Relaxed structures from a DFT study of these cases:
- MoF6 adsorbed on a full inhibitor layer of butylphosphonic acid (bound by BuPO3H2 → PC4H10O3* + ½ H2; 5.6 per nm²) on bare TiN(100)
- the reaction [C4H9O3P]H* + MoF6 → [C4H9O3P]MoF5* + HF at a full inhibitor layer of butylphosphonic acid (bound by BuPO3H2 → PC4H10O3* + ½ H2; 5.6 per nm²) on bare TiN(100)
- the reaction MoF6 → MoF5* + F* at a full inhibitor layer of butylphosphonic acid (bound by BuPO3H2 → PC4H10O3* + ½ H2; 5.6 per nm²) on bare TiN(100)
- MoF6 adsorbed on a full inhibitor layer of butylphosphonic acid (bound by BuPO3H2 → PC4H10O3* + ½ H2; 5.6 per nm²), less one molecule per cell, on bare TiN(100)
- the reaction [C4H9O3P]H* + MoF6 → [C4H9O3P]MoF5* + HF at a full inhibitor layer of butylphosphonic acid (bound by BuPO3H2 → PC4H10O3* + ½ H2; 5.6 per nm²), less one molecule per cell, on bare TiN(100)
- the reaction MoF6 → MoF6* (between the inhibitors) at a full inhibitor layer of butylphosphonic acid (bound by BuPO3H2 → PC4H10O3* + ½ H2; 5.6 per nm²), less one molecule per cell, on bare TiN(100)

They can include metastable forms and reference structures, such as a clean host or a free molecule. Learned potentials proposed many of the starting structures, and made any amorphous part.

A slab (C36F6H90MoN80O27P9Ti80), relaxed in r2SCAN+rVV10 with the first 80 atoms held:
329
Lattice="13.3585 0 0 0 13.3585 0 0 0 30" pbc="T T F"
N 0 0 6
N 6.679 0 6
Ti 4.676 0.668 6
Ti 11.355 0.668 6
N 2.672 1.336 6
N 9.351 1.336 6
Ti 0.668 2.004 6
Ti 7.347 2.004 6
N 5.343 2.672 6
N 12.023 2.672 6
Ti 3.34 3.34 6
Ti 10.019 3.34 6
N 1.336 4.008 6
N 8.015 4.008 6
Ti 6.011 4.676 6
Ti 12.691 4.676 6
N 4.008 5.343 6
N 10.687 5.343 6
Ti 2.004 6.011 6
Ti 8.683 6.011 6
N 0 6.679 6
N 6.679 6.679 6
Ti 4.676 7.347 6
Ti 11.355 7.347 6
N 2.672 8.015 6
N 9.351 8.015 6
Ti 0.668 8.683 6
Ti 7.347 8.683 6
N 5.343 9.351 6
N 12.023 9.351 6
Ti 3.34 10.019 6
Ti 10.019 10.019 6
N 1.336 10.687 6
N 8.015 10.687 6
Ti 6.011 11.355 6
Ti 12.691 11.355 6
N 4.008 12.023 6
N 10.687 12.023 6
Ti 2.004 12.691 6
Ti 8.683 12.691 6
Ti 0 0 8.112
Ti 6.679 0 8.112
N 4.676 0.668 8.112
N 11.355 0.668 8.112
Ti 2.672 1.336 8.112
Ti 9.351 1.336 8.112
N 0.668 2.004 8.112
N 7.347 2.004 8.112
Ti 5.343 2.672 8.112
Ti 12.023 2.672 8.112
N 3.34 3.34 8.112
N 10.019 3.34 8.112
Ti 1.336 4.008 8.112
Ti 8.015 4.008 8.112
N 6.011 4.676 8.112
N 12.691 4.676 8.112
Ti 4.008 5.343 8.112
Ti 10.687 5.343 8.112
N 2.004 6.011 8.112
N 8.683 6.011 8.112
Ti 0 6.679 8.112
Ti 6.679 6.679 8.112
N 4.676 7.347 8.112
N 11.355 7.347 8.112
Ti 2.672 8.015 8.112
Ti 9.351 8.015 8.112
N 0.668 8.683 8.112
N 7.347 8.683 8.112
Ti 5.343 9.351 8.112
Ti 12.023 9.351 8.112
N 3.34 10.019 8.112
N 10.019 10.019 8.112
Ti 1.336 10.687 8.112
Ti 8.015 10.687 8.112
N 6.011 11.355 8.112
N 12.691 11.355 8.112
Ti 4.008 12.023 8.112
Ti 10.687 12.023 8.112
N 2.004 12.691 8.112
N 8.683 12.691 8.112
Ti 4.674 0.669 10.224
Ti 11.357 0.665 10.217
Ti 0.669 2.008 10.223
Ti 7.348 2.001 10.218
Ti 3.343 3.337 10.218
Ti 10.018 3.348 10.222
Ti 6.01 4.678 10.23
Ti 12.692 4.675 10.216
Ti 2.005 6.014 10.224
Ti 8.683 6.011 10.229
Ti 4.678 7.346 10.225
Ti 11.352 7.35 10.231
Ti 0.67 8.681 10.217
Ti 7.346 8.691 10.231
Ti 3.342 10.021 10.227
Ti 10.014 10.019 10.226
Ti 6.018 11.346 10.222
Ti 12.688 11.359 10.223
Ti 2.005 12.687 10.218
Ti 8.682 12.688 10.223
N 0.003 0.002 10.254
N 2.671 1.335 10.254
N 9.353 1.337 10.254
N 5.345 2.672 10.254
N 12.022 2.672 10.253
N 1.339 4.009 10.254
N 8.013 4.009 10.258
N 4.008 5.343 10.256
N 10.687 5.347 10.256
N -0.001 6.68 10.254
N 6.682 6.682 10.265
N 2.674 8.016 10.255
N 9.348 8.015 10.265
N 5.343 9.349 10.262
N 12.022 9.352 10.255
N 1.335 10.686 10.255
N 8.017 10.687 10.268
N 4.011 12.022 10.256
N 10.686 12.023 10.256
N 6.678 13.356 10.255
N 4.666 0.682 12.295
N 11.364 0.654 12.274
N 0.662 2.022 12.299
N 7.352 1.98 12.272
N 3.346 3.322 12.28
N 10.011 3.358 12.291
N 6.001 4.69 12.305
N 12.705 4.657 12.266
N 1.997 6.027 12.3
N 8.688 6 12.318
N 4.678 7.328 12.284
N 11.348 7.367 12.303
N 0.672 8.666 12.275
N 7.34 8.699 12.318
N 3.33 10.035 12.3
N 10.029 10.007 12.282
N 6.021 11.332 12.281
N 12.684 11.375 12.295
N 2.011 12.672 12.28
N 8.677 12.713 12.289
Ti 0.001 0.004 12.359
Ti 6.687 0.001 12.378
Ti 2.676 1.337 12.377
Ti 9.352 1.343 12.355
Ti 5.338 2.668 12.361
Ti 12.034 2.674 12.376
Ti 1.337 4.009 12.362
Ti 8.016 4.009 12.385
Ti 4.01 5.343 12.38
Ti 10.682 5.346 12.375
Ti 0.01 6.681 12.382
Ti 6.681 6.682 12.356
Ti 2.668 8.016 12.363
Ti 9.344 8.018 12.376
Ti 5.353 9.347 12.404
Ti 12.022 9.355 12.357
Ti 1.34 10.687 12.378
Ti 8.014 10.68 12.434
Ti 4.002 12.024 12.361
Ti 10.697 12.028 12.394
O 2.493 1.207 14.345
O 11.852 2.542 14.338
O 7.806 3.816 14.329
O 13.203 6.552 14.34
O 1.148 10.553 14.339
O 10.528 11.935 14.348
O 6.485 13.232 14.335
O 0.204 0.099 14.43
O 9.565 1.445 14.404
O 5.522 2.735 14.426
O 1.537 4.102 14.431
O 3.827 5.212 14.36
O 10.947 5.396 14.368
F 6.788 6.774 14.434
F 9.177 7.979 14.376
O 2.832 8.112 14.428
O 5.129 9.193 14.353
O 12.212 9.468 14.416
O 8.265 10.811 14.389
O 4.204 12.116 14.423
H 8.889 0.283 15.229
P 1.31 0.823 15.222
P 10.673 2.147 15.214
P 6.636 3.446 15.224
P 2.633 4.833 15.231
P 11.99 6.169 15.187
H 11.565 8.271 15.2
P 3.933 8.842 15.227
P 13.322 10.174 15.218
P 9.322 11.545 15.212
P 5.313 12.834 15.221
H 4.877 1.565 15.285
H 0.889 2.92 15.286
H 10.083 4.217 15.348
H 5.971 5.48 15.296
H 2.203 6.927 15.278
H 3.553 10.948 15.26
H 12.929 12.273 15.279
O 11.375 7.474 15.775
O 8.737 12.86 15.835
O 4.75 0.776 15.891
O 0.753 2.128 15.886
O 10.108 3.417 15.924
O 6.063 4.73 15.915
F 8.828 5.69 15.873
O 2.07 6.138 15.883
O 3.381 10.162 15.86
O 12.786 11.485 15.883
Mo 8.079 7.357 16.008
F 7.257 9 15.982
H 11.326 0.14 16.285
H 7.311 1.463 16.305
H 3.275 2.841 16.326
H 4.633 6.876 16.332
H 0.606 8.165 16.273
H 6.025 10.844 16.26
H 1.969 12.183 16.286
H 12.592 4.209 16.359
H 10.06 9.627 16.407
C 11.201 1.172 16.616
C 7.176 2.496 16.634
C 12.462 5.256 16.647
C 4.448 7.903 16.649
C 0.469 9.192 16.622
C 5.852 11.863 16.615
C 1.839 13.213 16.628
C 3.14 3.875 16.654
C 9.873 10.669 16.667
H 12.197 1.562 16.838
H 2.834 0.241 16.857
H 8.167 2.899 16.852
H 4.132 4.261 16.9
H 0.09 5.641 16.913
H 5.42 8.326 16.898
H 1.46 9.578 16.872
H 10.848 11.122 16.866
H 6.835 12.275 16.852
F 6.977 6.803 17.447
F 9.251 7.835 17.406
H 10.497 5.085 17.559
H 11.935 8.846 17.622
H 3.969 11.519 17.636
H 9.345 0.827 17.675
H 5.286 2.238 17.67
H 1.232 3.602 17.657
H 2.58 7.542 17.693
H 13.316 12.908 17.659
C 11.506 5.392 17.837
H 8.076 10.21 17.78
C 10.33 1.251 17.872
C 6.303 2.565 17.89
C 2.24 3.949 17.89
C 3.576 7.931 17.904
C 12.925 9.239 17.857
C 9.001 10.77 17.923
C 4.965 11.899 17.862
C 0.962 13.267 17.88
H 11.433 6.443 18.128
H 8.722 11.815 18.093
H 0.866 0.947 18.215
H 10.18 2.299 18.151
H 6.246 3.602 18.234
H 2.154 4.991 18.216
H 3.453 8.968 18.238
H 12.792 10.279 18.174
H 4.846 12.936 18.194
H 7.011 0.666 18.609
H 4.392 6.088 18.645
H 5.754 10.052 18.63
H 1.718 11.401 18.625
H 2.966 2.081 18.663
H 12.147 3.522 18.685
H 0.36 7.409 18.657
H 11.205 12.84 18.704
H 10.117 9.244 18.925
C 10.981 0.504 19.028
C 6.879 1.686 18.995
C 2.809 3.105 19.025
C 11.982 4.555 19.018
C 4.214 7.104 19.017
C 0.173 8.434 19.002
C 5.573 11.072 18.99
C 1.56 12.421 18.998
H 5.206 7.505 19.245
C 9.726 10.235 19.154
H 6.557 11.479 19.24
H 2.555 12.805 19.247
H 11.947 0.965 19.257
H 7.881 2.042 19.251
H 3.801 3.484 19.294
H 1.154 8.85 19.254
H 12.958 4.922 19.357
H 10.59 10.872 19.375
H 10.021 4.176 19.857
H 5.017 1.257 20.024
H 0.926 2.68 20.016
H 11.687 7.941 20.034
H 3.727 10.594 20.029
H 13.073 11.952 20.04
H 2.375 6.626 20.071
H 9.16 13.341 20.08
C 6.013 1.649 20.246
C 10.991 4.569 20.173
C 12.655 8.4 20.246
H 7.993 9.46 20.191
C 4.708 11.029 20.24
C 10.12 0.463 20.281
C 1.914 3.082 20.255
C 3.36 7.055 20.276
C 0.699 12.378 20.252
C 8.829 10.138 20.38
H 10.825 5.587 20.535
H 12.465 9.409 20.621
H 4.542 12.033 20.641
H 0.543 0.023 20.658
H 9.915 1.471 20.651
H 5.887 2.649 20.667
H 1.77 4.089 20.655
H 3.2 8.057 20.684
H 8.416 11.111 20.66
H 6.457 1.015 21.017
H 2.344 2.468 21.049
H 11.343 3.967 21.014
H 13.13 7.829 21.046
H 5.177 10.431 21.024
H 1.165 11.772 21.031
H 3.832 6.452 21.053
H 10.611 13.265 21.082
H 9.381 9.755 21.241

A slab (C36F5H89MoN80O27P9Ti80), relaxed in r2SCAN+rVV10 with the first 80 atoms held:
327
Lattice="13.3585 0 0 0 13.3585 0 0 0 30" pbc="T T F"
N 0 0 6
N 6.679 0 6
Ti 4.676 0.668 6
Ti 11.355 0.668 6
N 2.672 1.336 6
N 9.351 1.336 6
Ti 0.668 2.004 6
Ti 7.347 2.004 6
N 5.343 2.672 6
N 12.023 2.672 6
Ti 3.34 3.34 6
Ti 10.019 3.34 6
N 1.336 4.008 6
N 8.015 4.008 6
Ti 6.011 4.676 6
Ti 12.691 4.676 6
N 4.008 5.343 6
N 10.687 5.343 6
Ti 2.004 6.011 6
Ti 8.683 6.011 6
N 0 6.679 6
N 6.679 6.679 6
Ti 4.676 7.347 6
Ti 11.355 7.347 6
N 2.672 8.015 6
N 9.351 8.015 6
Ti 0.668 8.683 6
Ti 7.347 8.683 6
N 5.343 9.351 6
N 12.023 9.351 6
Ti 3.34 10.019 6
Ti 10.019 10.019 6
N 1.336 10.687 6
N 8.015 10.687 6
Ti 6.011 11.355 6
Ti 12.691 11.355 6
N 4.008 12.023 6
N 10.687 12.023 6
Ti 2.004 12.691 6
Ti 8.683 12.691 6
Ti 0 0 8.112
Ti 6.679 0 8.112
N 4.676 0.668 8.112
N 11.355 0.668 8.112
Ti 2.672 1.336 8.112
Ti 9.351 1.336 8.112
N 0.668 2.004 8.112
N 7.347 2.004 8.112
Ti 5.343 2.672 8.112
Ti 12.023 2.672 8.112
N 3.34 3.34 8.112
N 10.019 3.34 8.112
Ti 1.336 4.008 8.112
Ti 8.015 4.008 8.112
N 6.011 4.676 8.112
N 12.691 4.676 8.112
Ti 4.008 5.343 8.112
Ti 10.687 5.343 8.112
N 2.004 6.011 8.112
N 8.683 6.011 8.112
Ti 0 6.679 8.112
Ti 6.679 6.679 8.112
N 4.676 7.347 8.112
N 11.355 7.347 8.112
Ti 2.672 8.015 8.112
Ti 9.351 8.015 8.112
N 0.668 8.683 8.112
N 7.347 8.683 8.112
Ti 5.343 9.351 8.112
Ti 12.023 9.351 8.112
N 3.34 10.019 8.112
N 10.019 10.019 8.112
Ti 1.336 10.687 8.112
Ti 8.015 10.687 8.112
N 6.011 11.355 8.112
N 12.691 11.355 8.112
Ti 4.008 12.023 8.112
Ti 10.687 12.023 8.112
N 2.004 12.691 8.112
N 8.683 12.691 8.112
Ti 4.672 0.67 10.227
Ti 11.36 0.664 10.218
Ti 0.668 2.01 10.23
Ti 7.345 2.002 10.216
Ti 3.338 3.339 10.228
Ti 10.017 3.339 10.218
Ti 6.008 4.679 10.236
Ti 12.693 4.679 10.228
N 10.686 5.343 10.244
Ti 1.994 6.019 10.249
Ti 8.678 6.001 10.209
Ti 4.682 7.34 10.238
Ti 11.37 7.349 10.211
N 9.351 8.018 10.22
Ti 0.668 8.675 10.23
Ti 7.335 8.693 10.216
Ti 3.341 10.016 10.235
Ti 10.024 10.033 10.207
Ti 6.015 11.348 10.22
Ti 12.697 11.356 10.22
Ti 2.007 12.686 10.223
Ti 8.68 12.691 10.22
N 0.005 0.002 10.257
N 2.67 1.335 10.258
N 9.352 1.335 10.252
N 5.342 2.673 10.258
N 12.022 2.673 10.258
N 1.336 4.012 10.259
N 8.011 4.004 10.252
N 4.004 5.345 10.261
N 6.684 6.68 10.277
N 13.357 6.678 10.275
N 2.674 8.013 10.267
N 5.34 9.348 10.258
N 12.026 9.355 10.256
N 1.339 10.682 10.261
N 8.017 10.689 10.262
N 4.011 12.021 10.261
N 10.689 12.028 10.251
N 6.677 13.357 10.255
N 10.035 10.023 12.247
N 4.667 0.68 12.302
N 11.365 0.652 12.275
N 0.657 2.02 12.304
N 7.352 1.981 12.274
N 3.341 3.324 12.293
N 10.006 3.349 12.286
N 6.004 4.694 12.321
N 12.684 4.669 12.306
Ti 10.657 5.328 12.345
N 1.982 6.032 12.337
N 8.695 6.006 12.271
N 4.695 7.323 12.301
N 11.334 7.367 12.26
Ti 9.367 8.036 12.26
N 0.668 8.66 12.293
N 7.349 8.699 12.29
N 3.338 10.03 12.311
N 6.027 11.331 12.278
N 12.688 11.375 12.288
N 2.014 12.669 12.286
N 8.678 12.708 12.286
Ti 0.002 0.002 12.365
Ti 6.688 0 12.378
Ti 2.675 1.34 12.384
Ti 9.352 1.341 12.355
Ti 5.337 2.662 12.369
Ti 12.028 2.672 12.383
Ti 1.327 4.022 12.364
Ti 8.002 4 12.38
Ti 4.018 5.342 12.359
Ti 6.732 6.682 12.398
Ti 13.307 6.688 12.446
Ti 2.668 8.008 12.376
Ti 5.367 9.338 12.392
Ti 12.02 9.362 12.401
Ti 1.346 10.685 12.396
Ti 8.013 10.682 12.428
Ti 4.006 12.021 12.371
Ti 10.695 12.023 12.388
F 9.336 8.22 14.223
O 7.815 3.849 14.336
O 1.165 10.525 14.347
O 10.528 11.909 14.341
O 6.504 13.221 14.336
O 0.205 0.078 14.435
O 2.49 1.205 14.354
O 9.557 1.41 14.401
O 11.833 2.536 14.35
O 5.543 2.726 14.423
O 1.488 4.108 14.443
O 3.798 5.194 14.407
O 10.671 5.396 14.376
F 7.254 6.732 14.433
O 12.857 6.683 14.432
O 5.221 9.197 14.353
O 12.204 9.476 14.373
O 8.258 10.782 14.389
O 4.223 12.099 14.439
O 2.929 8.085 14.455
H 8.875 0.232 15.243
P 1.309 0.802 15.227
P 10.656 2.114 15.22
P 6.619 3.512 15.215
P 2.558 4.851 15.249
H 5.149 5.047 15.197
P 4.045 8.813 15.237
P 13.315 10.119 15.197
P 9.329 11.501 15.208
P 5.336 12.819 15.227
H 4.915 1.553 15.297
H 0.84 2.888 15.302
H 9.948 4.136 15.331
P 11.666 6.202 15.255
H 2.258 6.974 15.268
H 3.595 10.9 15.301
H 12.927 12.212 15.313
O 5.919 4.791 15.782
O 1.991 6.179 15.838
Mo 8.752 7.223 15.816
O 4.779 0.763 15.901
O 0.742 2.099 15.904
O 10.067 3.368 15.938
O 10.767 7.284 15.929
O 3.464 10.107 15.9
O 12.809 11.423 15.913
O 8.751 12.811 15.853
F 7.567 8.647 16.076
H 0.586 8.07 16.15
H 11.317 0.108 16.283
H 7.35 1.585 16.326
H 12.515 4.249 16.286
H 4.827 6.84 16.27
H 6.077 10.83 16.267
H 1.976 12.159 16.274
H 3.214 2.877 16.356
F 8.45 5.478 16.395
H 10.152 9.59 16.36
C 11.19 1.139 16.619
C 12.321 5.265 16.643
C 4.631 7.854 16.624
C 0.469 9.078 16.554
C 9.9 10.613 16.65
C 5.89 11.848 16.621
C 1.847 13.186 16.626
C 7.17 2.613 16.656
C 3.061 3.909 16.685
H 12.185 1.528 16.847
H 13.297 5.713 16.846
H 5.615 8.282 16.838
H 1.466 9.443 16.817
H 2.842 0.214 16.857
H 8.142 3.042 16.899
H 10.857 11.096 16.861
H 6.867 12.274 16.855
H 4.045 4.301 16.951
H 11.958 8.634 17.547
H 5.259 2.298 17.64
H 13.318 12.887 17.648
H 9.316 0.819 17.658
H 1.155 3.6 17.675
H 10.446 4.917 17.677
H 2.776 7.463 17.678
F 8.929 7.528 17.676
H 8.104 10.094 17.733
H 4.012 11.491 17.651
C 12.93 9.068 17.792
C 10.31 1.212 17.87
C 6.265 2.642 17.887
C 2.153 3.967 17.914
C 11.453 5.271 17.902
C 3.776 7.847 17.889
C 9.02 10.659 17.9
C 5.005 11.882 17.87
C 0.968 13.227 17.877
H 12.747 10.094 18.126
H 8.735 11.697 18.104
H 0.886 0.9 18.235
H 10.186 2.257 18.169
H 6.177 3.673 18.245
H 2.044 5.008 18.237
H 4.877 12.92 18.194
H 11.333 6.301 18.251
H 3.653 8.873 18.252
H 6.979 0.745 18.595
H 12.236 3.405 18.63
H 4.565 5.976 18.591
H 0.426 7.258 18.583
H 1.697 11.333 18.577
H 2.923 2.116 18.679
H 5.818 10.051 18.65
H 11.139 12.761 18.669
C 0.218 8.279 18.927
H 10.138 9.103 18.853
C 10.931 0.422 19.015
C 6.835 1.758 18.992
C 2.744 3.134 19.047
C 12.051 4.419 19.012
C 4.42 6.993 18.977
C 5.624 11.071 19.003
C 1.551 12.346 18.977
C 9.75 10.089 19.112
H 5.425 7.375 19.192
H 1.194 8.722 19.159
H 2.549 12.712 19.241
H 11.903 0.858 19.27
H 7.832 2.12 19.261
H 3.729 3.535 19.31
H 13.032 4.818 19.292
H 10.618 10.718 19.346
H 6.603 11.491 19.251
H 4.966 1.3 19.996
H 10.174 3.937 19.98
H 11.756 7.768 19.995
H 3.782 10.576 20.041
H 13.053 11.87 19.993
H 9.083 13.27 20.026
H 0.886 2.644 20.058
H 2.592 6.55 20.058
H 8.016 9.299 20.13
C 5.956 1.699 20.232
C 11.153 4.35 20.238
C 12.725 8.234 20.188
C 0.68 12.281 20.223
C 10.05 0.368 20.254
C 1.862 3.081 20.286
C 3.591 6.949 20.253
C 8.859 9.963 20.339
C 4.756 11.026 20.252
H 9.859 1.37 20.646
H 12.533 9.241 20.567
H 8.456 10.931 20.648
H 4.575 12.031 20.643
H 5.814 2.694 20.663
H 1.687 4.082 20.689
H 10.985 5.346 20.655
H 3.466 7.951 20.673
H 0.531 13.276 20.651
H 6.398 1.063 21.002
H 11.587 3.726 21.022
H 4.059 6.324 21.015
H 13.219 7.667 20.98
H 5.231 10.442 21.042
H 1.135 11.652 20.991
H 10.516 13.139 21.048
H 2.323 2.481 21.073
H 9.41 9.548 21.186

A slab (C36F5H89MoN80O27P9Ti80, net moment 1.9 μB), relaxed in r2SCAN+rVV10 with the first 80 atoms held:
327
Lattice="13.3585 0 0 0 13.3585 0 0 0 30" pbc="T T F"
N 0 0 6
N 6.679 0 6
Ti 4.676 0.668 6
Ti 11.355 0.668 6
N 2.672 1.336 6
N 9.351 1.336 6
Ti 0.668 2.004 6
Ti 7.347 2.004 6
N 5.343 2.672 6
N 12.023 2.672 6
Ti 3.34 3.34 6
Ti 10.019 3.34 6
N 1.336 4.008 6
N 8.015 4.008 6
Ti 6.011 4.676 6
Ti 12.691 4.676 6
N 4.008 5.343 6
N 10.687 5.343 6
Ti 2.004 6.011 6
Ti 8.683 6.011 6
N 0 6.679 6
N 6.679 6.679 6
Ti 4.676 7.347 6
Ti 11.355 7.347 6
N 2.672 8.015 6
N 9.351 8.015 6
Ti 0.668 8.683 6
Ti 7.347 8.683 6
N 5.343 9.351 6
N 12.023 9.351 6
Ti 3.34 10.019 6
Ti 10.019 10.019 6
N 1.336 10.687 6
N 8.015 10.687 6
Ti 6.011 11.355 6
Ti 12.691 11.355 6
N 4.008 12.023 6
N 10.687 12.023 6
Ti 2.004 12.691 6
Ti 8.683 12.691 6
Ti 0 0 8.112
Ti 6.679 0 8.112
N 4.676 0.668 8.112
N 11.355 0.668 8.112
Ti 2.672 1.336 8.112
Ti 9.351 1.336 8.112
N 0.668 2.004 8.112
N 7.347 2.004 8.112
Ti 5.343 2.672 8.112
Ti 12.023 2.672 8.112
N 3.34 3.34 8.112
N 10.019 3.34 8.112
Ti 1.336 4.008 8.112
Ti 8.015 4.008 8.112
N 6.011 4.676 8.112
N 12.691 4.676 8.112
Ti 4.008 5.343 8.112
Ti 10.687 5.343 8.112
N 2.004 6.011 8.112
N 8.683 6.011 8.112
Ti 0 6.679 8.112
Ti 6.679 6.679 8.112
N 4.676 7.347 8.112
N 11.355 7.347 8.112
Ti 2.672 8.015 8.112
Ti 9.351 8.015 8.112
N 0.668 8.683 8.112
N 7.347 8.683 8.112
Ti 5.343 9.351 8.112
Ti 12.023 9.351 8.112
N 3.34 10.019 8.112
N 10.019 10.019 8.112
Ti 1.336 10.687 8.112
Ti 8.015 10.687 8.112
N 6.011 11.355 8.112
N 12.691 11.355 8.112
Ti 4.008 12.023 8.112
Ti 10.687 12.023 8.112
N 2.004 12.691 8.112
N 8.683 12.691 8.112
Ti 4.675 0.669 10.226
Ti 11.36 0.665 10.22
Ti 0.668 2.011 10.229
Ti 7.348 2.001 10.22
Ti 3.339 3.335 10.224
Ti 10.019 3.344 10.223
Ti 6.01 4.681 10.221
Ti 12.693 4.679 10.227
Ti 1.995 6.019 10.239
Ti 8.672 6.007 10.213
Ti 4.683 7.341 10.217
Ti 11.36 7.349 10.222
N 9.35 8.014 10.25
Ti 0.665 8.678 10.226
Ti 7.342 8.686 10.21
Ti 3.339 10.021 10.229
Ti 10.021 10.022 10.217
Ti 6.021 11.351 10.219
Ti 12.694 11.355 10.224
Ti 2.006 12.688 10.221
Ti 8.684 12.69 10.224
N 0.004 0.002 10.257
N 2.671 1.335 10.256
N 9.354 1.337 10.254
N 5.344 2.673 10.26
N 12.022 2.674 10.256
N 1.337 4.012 10.258
N 8.013 4.005 10.255
N 4.002 5.342 10.253
N 10.684 5.346 10.257
N 6.679 6.68 10.253
N 13.356 6.68 10.269
N 2.674 8.016 10.264
N 5.342 9.352 10.252
N 12.024 9.353 10.262
N 1.338 10.684 10.258
N 8.02 10.686 10.267
N 4.012 12.022 10.259
N 10.689 12.023 10.255
N 6.68 13.357 10.254
N 4.671 0.683 12.302
N 11.366 0.653 12.279
N 0.661 2.021 12.305
N 7.355 1.984 12.277
N 3.345 3.323 12.289
N 10.007 3.358 12.295
N 5.998 4.688 12.285
N 12.692 4.669 12.299
Ti 4.007 5.336 12.35
N 1.99 6.032 12.327
N 8.674 6 12.282
N 4.679 7.33 12.259
N 11.338 7.367 12.278
Ti 9.345 8.013 12.338
N 0.676 8.664 12.284
N 7.346 8.694 12.282
N 3.338 10.034 12.304
N 10.031 10.003 12.272
N 6.029 11.332 12.277
N 12.69 11.374 12.291
N 2.015 12.671 12.284
N 8.681 12.705 12.295
Ti 0.005 0.004 12.366
Ti 2.677 1.341 12.38
Ti 9.353 1.345 12.357
Ti 5.342 2.658 12.371
Ti 12.032 2.673 12.379
Ti 1.332 4.02 12.365
Ti 8.009 4.015 12.386
Ti 10.677 5.336 12.368
Ti 13.342 6.688 12.419
Ti 2.675 8.016 12.372
Ti 5.367 9.354 12.376
Ti 12.014 9.354 12.408
Ti 1.347 10.687 12.39
Ti 8.023 10.679 12.43
Ti 4.006 12.024 12.368
Ti 10.7 12.028 12.383
Ti 6.693 13.353 12.376
Ti 6.673 6.682 12.481
O 2.501 1.203 14.348
O 11.842 2.55 14.345
O 7.819 3.881 14.34
F 6.656 6.731 14.28
F 9.23 7.927 14.278
O 5.228 9.237 14.33
O 1.18 10.529 14.345
O 10.544 11.912 14.345
O 6.512 13.217 14.335
O 0.212 0.083 14.436
O 9.56 1.431 14.413
O 5.56 2.743 14.43
O 1.531 4.119 14.441
O 3.846 5.199 14.385
O 10.808 5.432 14.396
O 13.018 6.678 14.405
O 2.954 8.088 14.443
O 12.223 9.476 14.383
O 8.282 10.761 14.408
O 4.225 12.104 14.438
H 8.911 0.249 15.242
P 1.319 0.809 15.223
P 10.662 2.15 15.218
P 6.646 3.503 15.232
P 2.624 4.843 15.241
H 5.34 5.168 15.246
P 11.841 6.199 15.246
P 4.07 8.821 15.221
P 13.336 10.124 15.201
P 9.343 11.512 15.205
P 5.342 12.82 15.224
H 4.929 1.558 15.296
H 0.887 2.904 15.292
H 10.031 4.209 15.326
H 2.297 6.96 15.281
H 3.597 10.9 15.303
H 12.942 12.219 15.309
O 8.764 12.821 15.845
O 4.79 0.767 15.897
O 0.758 2.113 15.89
O 10.083 3.42 15.918
O 5.977 4.761 15.88
O 2.076 6.167 15.866
O 3.48 10.105 15.9
O 12.825 11.431 15.911
O 11.084 7.358 15.988
H 12.615 4.198 16.247
H 4.847 6.845 16.237
H 0.587 8.081 16.191
F 7.718 8.665 16.227
H 11.333 0.151 16.283
H 7.398 1.56 16.314
H 3.256 2.845 16.32
Mo 9.146 7.461 16.289
H 6.086 10.833 16.268
H 1.984 12.169 16.28
F 8.596 5.693 16.358
H 10.212 9.627 16.388
C 11.201 1.182 16.62
C 12.465 5.216 16.617
C 4.68 7.86 16.594
C 0.505 9.102 16.569
C 5.898 11.852 16.619
C 1.858 13.199 16.625
C 7.213 2.583 16.653
C 3.124 3.876 16.661
C 9.929 10.652 16.671
H 2.855 0.226 16.85
H 12.197 1.575 16.84
H 0.098 5.626 16.824
H 5.679 8.269 16.778
H 1.519 9.448 16.788
H 6.876 12.281 16.849
H 8.183 3.021 16.892
H 4.118 4.249 16.918
H 10.899 11.125 16.854
H 5.309 2.256 17.644
H 12.017 8.761 17.638
H 9.343 0.836 17.676
H 1.232 3.57 17.677
H 10.585 4.925 17.662
H 2.842 7.504 17.685
H 4.029 11.484 17.659
H 13.336 12.9 17.659
C 13.015 9.149 17.84
H 8.151 10.179 17.811
C 10.331 1.252 17.876
C 6.314 2.6 17.89
C 2.233 3.935 17.902
C 11.605 5.242 17.882
C 3.854 7.865 17.879
C 9.08 10.734 17.939
C 5.019 11.887 17.871
C 0.985 13.251 17.88
H 8.806 11.781 18.106
H 0.897 0.929 18.223
H 10.186 2.298 18.163
H 2.132 4.975 18.23
H 11.531 6.269 18.247
F 9.183 7.354 18.2
H 12.897 10.186 18.171
H 4.881 12.926 18.188
H 6.225 3.629 18.255
H 3.759 8.89 18.252
H 4.621 5.972 18.543
H 7.035 0.701 18.588
H 12.326 3.345 18.603
H 0.476 7.31 18.596
H 1.734 11.375 18.607
H 3.007 2.08 18.655
H 5.859 10.073 18.664
H 11.206 12.831 18.687
C 4.501 6.986 18.944
H 10.233 9.22 18.932
C 10.977 0.49 19.025
C 6.888 1.713 18.989
C 2.836 3.099 19.027
C 12.172 4.362 18.987
C 0.295 8.33 18.958
C 5.65 11.093 19.01
C 1.58 12.392 18.99
H 5.517 7.347 19.147
H 1.283 8.746 19.19
C 9.828 10.206 19.161
H 2.576 12.77 19.244
H 11.943 0.95 19.265
H 7.884 2.077 19.259
H 3.826 3.496 19.277
H 13.164 4.73 19.271
H 6.622 11.529 19.257
H 10.685 10.856 19.375
H 5.021 1.25 19.994
H 10.277 3.94 19.95
H 2.684 6.559 20.049
H 11.827 7.835 20.02
H 3.813 10.58 20.048
H 13.089 11.92 20.023
H 0.992 2.614 20.065
H 9.15 13.315 20.06
C 6.012 1.648 20.231
C 11.267 4.325 20.21
C 3.692 6.941 20.233
C 12.803 8.284 20.22
H 8.118 9.395 20.2
C 0.716 12.341 20.241
C 10.111 0.43 20.273
C 1.973 3.047 20.278
C 4.781 11.043 20.258
C 8.94 10.089 20.391
H 11.126 5.327 20.62
H 12.628 9.29 20.61
H 4.587 12.048 20.644
H 9.908 1.431 20.661
H 5.873 2.64 20.667
H 1.808 4.048 20.685
H 3.59 7.938 20.668
H 8.511 11.053 20.676
H 0.562 13.341 20.656
H 6.455 1.006 20.996
H 11.681 3.692 20.998
H 4.163 6.298 20.98
H 13.289 7.701 21.005
H 1.178 11.726 21.017
H 2.444 2.445 21.058
H 5.262 10.469 21.052
H 10.597 13.215 21.066
H 9.503 9.71 21.246
